Relaxed surfaces of FeTi (Pm-3m)

Miller indices refer to the conventional cell with roughly a = 2.9 Å. A slab's termination, or an adsorbate's site, needn't be the most stable one. Unless it was free, the lattice is the bulk crystal's, which may come from another functional.

A (110) slab (4 Fe and 4 Ti atoms), relaxed in RPBE:
8
Lattice="2.978 0 0 0 4.2115 0 0 0 21.0173" pbc="T T F"
Ti 1.489 0 7.345
Fe 0 2.106 7.51
Fe 0 0 9.441
Ti 1.489 2.106 9.441
Ti 1.489 0 11.577
Fe 0 2.106 11.576
Fe 0 0 13.508
Ti 1.489 2.106 13.672

A (110) slab with C added as an adsorbate (1 C, 8 Fe and 8 Ti atoms), relaxed in RPBE with the first 8 atoms held:
17
Lattice="2.978 4.2115 0 -2.978 4.2115 0 0 0 21.0173" pbc="T T F"
Ti -1.489 4.212 6.095
Ti 1.489 4.212 6.095
Fe 0 2.106 6.26
Fe 0 6.317 6.26
Fe 0 0 8.191
Ti -1.489 2.106 8.191
Ti 1.489 2.106 8.191
Fe 0 4.212 8.191
Ti -1.489 4.212 10.28
Ti 1.489 4.212 10.269
Fe 0 2.106 10.386
Fe 0 6.317 10.386
Fe -2.937 4.212 12.312
Fe -0.041 4.212 12.312
Ti 1.489 2.162 12.52
Ti 1.489 6.261 12.52
C -1.489 4.212 13.351

A (110) slab with O added as an adsorbate (8 Fe, 1 O and 8 Ti atoms), relaxed in RPBE with the first 8 atoms held:
17
Lattice="2.978 4.2115 0 -2.978 4.2115 0 0 0 21.0173" pbc="T T F"
Ti -1.489 4.212 6.095
Ti 1.489 4.212 6.095
Fe 0 2.106 6.26
Fe 0 6.317 6.26
Fe 0 0 8.191
Ti -1.489 2.106 8.191
Ti 1.489 2.106 8.191
Fe 0 4.212 8.191
Fe 0 2.091 10.29
Ti -1.49 4.216 10.333
Ti 1.49 4.216 10.333
Fe 0 6.32 10.315
Fe 0 4.106 12.192
Fe 0 0.067 12.303
Ti -1.482 2.117 12.479
Ti 1.482 2.117 12.479
O 0 6.933 13.53

A (110) slab with O added as an adsorbate (8 Fe, 1 O and 8 Ti atoms), relaxed in RPBE with the first 8 atoms held:
17
Lattice="2.978 4.2115 0 -2.978 4.2115 0 0 0 21.0173" pbc="T T F"
Ti -1.489 4.212 6.095
Ti 1.489 4.212 6.095
Fe 0 2.106 6.26
Fe 0 6.317 6.26
Fe 0 0 8.191
Ti -1.489 2.106 8.191
Ti 1.489 2.106 8.191
Fe 0 4.212 8.191
Fe 0 2.106 10.307
Ti -1.489 4.212 10.333
Ti 1.489 4.212 10.333
Fe 0 6.317 10.289
Fe 0 4.268 12.257
Fe 0 8.367 12.257
Ti -1.464 6.317 12.467
Ti 1.464 6.317 12.467
O 0 2.106 13.594
